Relaxed surfaces of HfVO4 (C2/m)

Miller indices refer to the conventional cell with roughly a = 12.8 Å, b = 3.9 Å, c = 6.7 Å, beta = 107.1°. A slab's termination, or an adsorbate's site, needn't be the most stable one. Unless it was free, the lattice is the bulk crystal's, which may come from another functional.

A (010) slab with H added as an adsorbate (1 H, 8 Hf, 32 O and 8 V atoms, net moment 9 μB), relaxed in r2SCAN+U with the first 12 atoms held:
49
Lattice="6.6512 0 0 2.8548 12.1365 0 0 0 20.7901" pbc="T T F"
O 5.597 0.752 6.075
O 2.949 1.582 6.142
O 4.042 3.99 6.083
O 5.45 8.152 6.082
O 6.545 10.56 6.138
O 3.896 11.391 6.075
Hf 1.054 1.281 6.436
V 4.581 2.367 6.4
O 6.626 3.039 6.358
O 2.867 9.104 6.357
V 4.913 9.775 6.398
Hf 8.439 10.861 6.435
Hf 3.803 4.811 7.93
Hf 5.71 7.359 7.938
O 5.838 5.333 7.961
O 3.678 6.827 7.993
V 6.926 3.651 8.1
O 1.772 4.414 8.068
O 7.735 7.737 8.118
V 2.578 8.525 8.138
O 4.795 2.8 8.215
O 4.712 9.35 8.212
O 0.924 1.689 8.336
O 8.546 10.448 8.325
O 3.836 4.377 9.95
O 5.662 7.763 9.987
O 6.624 3.299 10.066
O 2.934 8.953 10.073
O 2.981 1.671 10.222
V 4.483 2.416 10.161
V 4.935 9.73 10.167
O 6.429 10.49 10.172
O 5.563 0.781 10.318
Hf 0.94 1.278 10.35
Hf 8.487 10.859 10.363
O 3.893 11.413 10.363
Hf 3.72 4.746 11.849
O 4.819 3.015 11.926
V 6.821 3.722 11.875
Hf 5.703 7.366 11.868
V 2.762 8.509 12.031
O 4.688 9.127 12.018
O 0.78 2.136 12.204
O 1.784 4.634 12.173
O 5.815 5.319 12.227
O 3.753 6.744 12.174
O 8.476 10.075 12.161
O 7.728 7.356 12.35
H 8.009 6.411 12.416

A (010) slab with H added as an adsorbate (1 H, 8 Hf, 32 O and 8 V atoms, net moment 9 μB), relaxed in r2SCAN+U with the first 12 atoms held:
49
Lattice="6.6512 0 0 2.8548 12.1365 0 0 0 20.7901" pbc="T T F"
O 5.597 0.752 6.075
O 2.949 1.582 6.142
O 4.042 3.99 6.083
O 5.45 8.152 6.082
O 6.545 10.56 6.138
O 3.896 11.391 6.075
Hf 1.054 1.281 6.436
V 4.581 2.367 6.4
O 6.626 3.039 6.358
O 2.867 9.104 6.357
V 4.913 9.775 6.398
Hf 8.439 10.861 6.435
Hf 5.692 7.32 7.938
O 1.723 4.427 8.039
Hf 3.769 4.778 7.954
O 5.802 5.306 7.98
O 3.66 6.808 7.963
O 7.732 7.671 7.988
V 6.896 3.639 8.107
V 2.55 8.463 8.08
O 4.786 2.804 8.216
O 4.721 9.344 8.241
O 0.915 1.693 8.345
O 8.554 10.412 8.323
O 5.748 7.697 9.938
O 3.689 4.366 9.952
O 6.581 3.254 10.093
O 2.818 8.791 10.057
V 4.594 2.383 10.194
V 4.882 9.741 10.179
O 5.551 0.663 10.311
O 6.478 10.568 10.253
Hf 8.443 10.779 10.344
O 3.885 11.344 10.271
H 3.244 0.304 10.362
O 2.954 1.243 10.352
Hf 0.888 1.259 10.36
Hf 3.649 4.773 11.839
Hf 5.801 7.317 11.818
O 4.745 9.136 11.834
V 6.784 3.685 11.922
V 2.62 8.372 11.877
O 4.731 3.061 11.968
O 5.775 5.325 12.145
O 0.644 2.05 12.218
O 1.755 4.478 12.209
O 3.706 6.835 12.214
O 7.68 7.608 12.245
O 8.808 10.007 12.208

A (010) slab with H added as an adsorbate (1 H, 8 Hf, 32 O and 8 V atoms, net moment 9 μB), relaxed in r2SCAN+U with the first 12 atoms held:
49
Lattice="6.6512 0 0 2.8548 12.1365 0 0 0 20.7901" pbc="T T F"
O 5.597 0.752 6.075
O 2.949 1.582 6.142
O 4.042 3.99 6.083
O 5.45 8.152 6.082
O 6.545 10.56 6.138
O 3.896 11.391 6.075
Hf 1.054 1.281 6.436
V 4.581 2.367 6.4
O 6.626 3.039 6.358
O 2.867 9.104 6.357
V 4.913 9.775 6.398
Hf 8.439 10.861 6.435
Hf 3.783 4.803 7.943
O 3.662 6.816 7.942
Hf 5.704 7.331 7.924
O 5.823 5.31 7.969
V 6.912 3.624 8.119
O 1.754 4.39 8.088
O 7.732 7.728 8.068
V 2.578 8.496 8.103
O 4.779 2.797 8.209
O 4.709 9.333 8.214
O 0.889 1.675 8.342
O 8.583 10.447 8.332
O 5.661 7.715 9.946
O 3.806 4.472 9.98
V 4.557 2.424 10.115
O 6.588 3.274 10.123
O 2.901 8.833 10.077
V 5.021 9.692 10.175
O 6.532 10.416 10.227
Hf 8.559 10.865 10.343
O 3.957 11.354 10.313
O 5.567 0.688 10.353
Hf 1.018 1.26 10.367
O 2.901 1.733 10.369
Hf 5.817 7.334 11.84
V 6.898 3.711 11.925
Hf 3.676 4.848 11.852
V 2.69 8.45 11.893
O 4.735 9.078 11.94
O 4.716 2.979 12.128
O 7.708 7.633 12.142
O 5.774 5.279 12.172
O 3.698 6.812 12.246
O 8.809 10.057 12.222
O 0.638 2.069 12.268
O 1.809 4.503 12.292
H 4.599 2.2 12.678

A (010) slab with H added as an adsorbate (1 H, 8 Hf, 32 O and 8 V atoms, net moment 9 μB), relaxed in r2SCAN+U with the first 12 atoms held:
49
Lattice="6.6512 0 0 2.8548 12.1365 0 0 0 20.7901" pbc="T T F"
O 5.597 0.752 6.075
O 2.949 1.582 6.142
O 4.042 3.99 6.083
O 5.45 8.152 6.082
O 6.545 10.56 6.138
O 3.896 11.391 6.075
Hf 1.054 1.281 6.436
V 4.581 2.367 6.4
O 6.626 3.039 6.358
O 2.867 9.104 6.357
V 4.913 9.775 6.398
Hf 8.439 10.861 6.435
Hf 3.789 4.8 7.944
Hf 5.7 7.337 7.936
O 5.817 5.312 7.984
O 3.657 6.812 7.96
V 6.927 3.621 8.143
O 1.762 4.411 8.128
O 7.727 7.729 8.071
V 2.574 8.498 8.101
O 4.759 2.765 8.207
O 4.701 9.337 8.215
O 0.939 1.705 8.332
O 8.572 10.446 8.326
O 3.873 4.384 9.982
O 5.656 7.749 9.954
V 4.556 2.426 10.092
O 6.527 3.221 10.092
O 2.873 8.869 10.071
V 5.01 9.715 10.181
O 6.513 10.472 10.213
O 5.556 0.735 10.271
O 3.023 1.752 10.263
Hf 8.548 10.869 10.329
O 3.931 11.378 10.318
Hf 0.972 1.283 10.396
Hf 3.707 4.868 11.865
Hf 5.79 7.361 11.856
V 2.65 8.472 11.889
O 4.71 9.118 11.934
V 6.917 3.734 12.029
O 4.745 2.952 12.091
O 0.744 1.948 12.206
O 5.735 5.352 12.245
O 3.651 6.849 12.17
O 7.684 7.666 12.153
O 8.773 10.092 12.203
O 1.907 4.459 12.395
H 4.619 2.191 12.667

A (010) slab with H added as an adsorbate (1 H, 8 Hf, 32 O and 8 V atoms, net moment 9 μB), relaxed in r2SCAN+U with the first 12 atoms held:
49
Lattice="6.6512 0 0 2.8548 12.1365 0 0 0 20.7901" pbc="T T F"
O 5.597 0.752 6.075
O 2.949 1.582 6.142
O 4.042 3.99 6.083
O 5.45 8.152 6.082
O 6.545 10.56 6.138
O 3.896 11.391 6.075
Hf 1.054 1.281 6.436
V 4.581 2.367 6.4
O 6.626 3.039 6.358
O 2.867 9.104 6.357
V 4.913 9.775 6.398
Hf 8.439 10.861 6.435
Hf 3.805 4.8 7.938
O 5.84 5.332 7.967
O 3.674 6.824 7.995
Hf 5.71 7.355 7.952
V 6.928 3.642 8.105
O 1.775 4.408 8.074
O 7.745 7.727 8.08
V 2.588 8.502 8.122
O 4.797 2.804 8.211
O 4.699 9.341 8.23
O 0.926 1.681 8.331
O 8.54 10.456 8.323
O 3.853 4.378 9.955
O 5.695 7.759 9.983
O 6.631 3.266 10.066
O 2.85 8.927 10.098
O 2.989 1.654 10.199
V 4.485 2.427 10.162
V 4.973 9.692 10.222
O 5.564 0.764 10.261
O 6.465 10.485 10.263
Hf 8.501 10.896 10.304
Hf 0.965 1.263 10.352
O 3.895 11.378 10.368
O 4.799 2.986 11.923
V 6.842 3.68 11.881
Hf 3.723 4.737 11.869
Hf 5.82 7.315 11.89
V 2.725 8.331 11.923
O 4.682 9.069 11.973
O 1.826 4.445 12.144
O 0.72 2.04 12.197
O 5.858 5.275 12.198
O 3.768 6.717 12.28
O 8.599 10.226 12.255
O 7.626 7.776 12.405
H 7.778 10.084 12.74

A (010) slab with H added as an adsorbate (1 H, 8 Hf, 32 O and 8 V atoms, net moment 9 μB), relaxed in r2SCAN+U with the first 12 atoms held:
49
Lattice="6.6512 0 0 2.8548 12.1365 0 0 0 20.7901" pbc="T T F"
O 5.597 0.752 6.075
O 2.949 1.582 6.142
O 4.042 3.99 6.083
O 5.45 8.152 6.082
O 6.545 10.56 6.138
O 3.896 11.391 6.075
Hf 1.054 1.281 6.436
V 4.581 2.367 6.4
O 6.626 3.039 6.358
O 2.867 9.104 6.357
V 4.913 9.775 6.398
Hf 8.439 10.861 6.435
Hf 3.795 4.812 7.927
O 5.833 5.323 7.937
Hf 5.713 7.346 7.941
O 3.669 6.826 7.971
V 6.919 3.652 8.101
O 1.768 4.411 8.074
O 7.742 7.759 8.07
V 2.59 8.522 8.114
O 4.783 2.804 8.216
O 4.696 9.325 8.21
O 0.914 1.692 8.338
O 8.606 10.483 8.339
O 3.837 4.419 9.955
O 5.711 7.647 9.972
O 6.589 3.322 10.07
O 2.876 8.891 10.105
O 2.966 1.731 10.235
V 4.478 2.441 10.164
V 4.914 9.759 10.151
O 5.539 0.796 10.322
O 6.589 10.447 10.336
Hf 0.932 1.286 10.353
Hf 8.451 10.878 10.361
O 3.907 11.466 10.386
Hf 5.732 7.363 11.847
O 4.789 3.042 11.945
V 6.793 3.734 11.88
Hf 3.7 4.766 11.853
V 2.809 8.507 11.923
O 4.665 9.078 12.005
O 0.749 2.159 12.218
O 1.758 4.662 12.157
O 5.776 5.344 12.248
O 3.707 6.793 12.23
O 7.76 7.389 12.276
O 8.682 9.967 12.282
H 8.041 6.444 12.356

A (010) slab with H added as an adsorbate (1 H, 8 Hf, 32 O and 8 V atoms, net moment 9 μB), relaxed in r2SCAN+U with the first 12 atoms held:
49
Lattice="6.6512 0 0 2.8548 12.1365 0 0 0 20.7901" pbc="T T F"
O 5.597 0.752 6.075
O 2.949 1.582 6.142
O 4.042 3.99 6.083
O 5.45 8.152 6.082
O 6.545 10.56 6.138
O 3.896 11.391 6.075
Hf 1.054 1.281 6.436
V 4.581 2.367 6.4
O 6.626 3.039 6.358
O 2.867 9.104 6.357
V 4.913 9.775 6.398
Hf 8.439 10.861 6.435
Hf 3.804 4.803 7.935
Hf 5.709 7.357 7.949
O 5.837 5.331 7.968
O 3.673 6.826 7.994
V 6.927 3.643 8.105
O 1.772 4.411 8.072
O 7.742 7.741 8.102
V 2.59 8.511 8.136
O 4.797 2.799 8.21
O 4.71 9.346 8.227
O 0.925 1.684 8.331
O 8.538 10.465 8.324
O 3.841 4.361 9.949
O 5.67 7.752 9.984
O 6.623 3.267 10.067
O 2.872 8.948 10.101
O 2.984 1.644 10.203
V 4.479 2.411 10.153
V 4.958 9.684 10.224
O 5.561 0.749 10.258
O 6.471 10.449 10.294
Hf 8.508 10.868 10.307
Hf 0.953 1.26 10.35
O 3.904 11.383 10.363
O 4.793 2.978 11.92
V 6.826 3.679 11.883
Hf 3.711 4.72 11.858
Hf 5.784 7.321 11.884
V 2.701 8.328 12.015
O 4.665 9.072 11.993
O 1.812 4.445 12.148
O 0.71 2.043 12.199
O 5.834 5.279 12.214
O 3.729 6.71 12.223
O 8.678 10.252 12.293
O 7.603 7.787 12.381
H 7.904 10.237 12.863

A (010) slab (8 Hf, 32 O and 8 V atoms, net moment 8 μB), relaxed in r2SCAN+U with the first 12 atoms held:
48
Lattice="6.6512 0 0 2.8548 12.1365 0 0 0 20.7901" pbc="T T F"
O 5.597 0.752 6.075
O 2.949 1.582 6.142
O 4.042 3.99 6.083
O 5.45 8.152 6.082
O 6.545 10.56 6.138
O 3.896 11.391 6.075
Hf 1.054 1.281 6.436
V 4.581 2.367 6.4
O 6.626 3.039 6.358
O 2.867 9.104 6.357
V 4.913 9.775 6.398
Hf 8.439 10.861 6.435
Hf 3.793 4.799 7.933
Hf 5.701 7.345 7.934
O 5.829 5.324 7.963
O 3.664 6.82 7.963
V 6.917 3.641 8.106
O 1.762 4.407 8.072
O 7.732 7.737 8.074
V 2.578 8.502 8.106
O 4.788 2.8 8.216
O 4.705 9.343 8.214
O 0.914 1.686 8.336
O 8.579 10.459 8.334
O 3.827 4.391 9.952
O 5.665 7.754 9.954
O 6.604 3.277 10.073
O 2.889 8.869 10.073
O 2.979 1.669 10.216
V 4.475 2.435 10.182
V 5.017 9.71 10.182
O 6.514 10.475 10.216
O 5.563 0.753 10.324
O 3.931 11.392 10.324
Hf 0.948 1.277 10.355
Hf 8.545 10.869 10.354
O 4.765 3.038 11.932
V 6.811 3.708 11.888
Hf 3.687 4.795 11.852
Hf 5.807 7.351 11.854
V 2.683 8.438 11.888
O 4.727 9.109 11.932
O 1.792 4.493 12.147
O 7.701 7.653 12.147
O 0.699 2.085 12.205
O 5.794 5.324 12.21
O 3.699 6.822 12.216
O 8.79 10.061 12.203
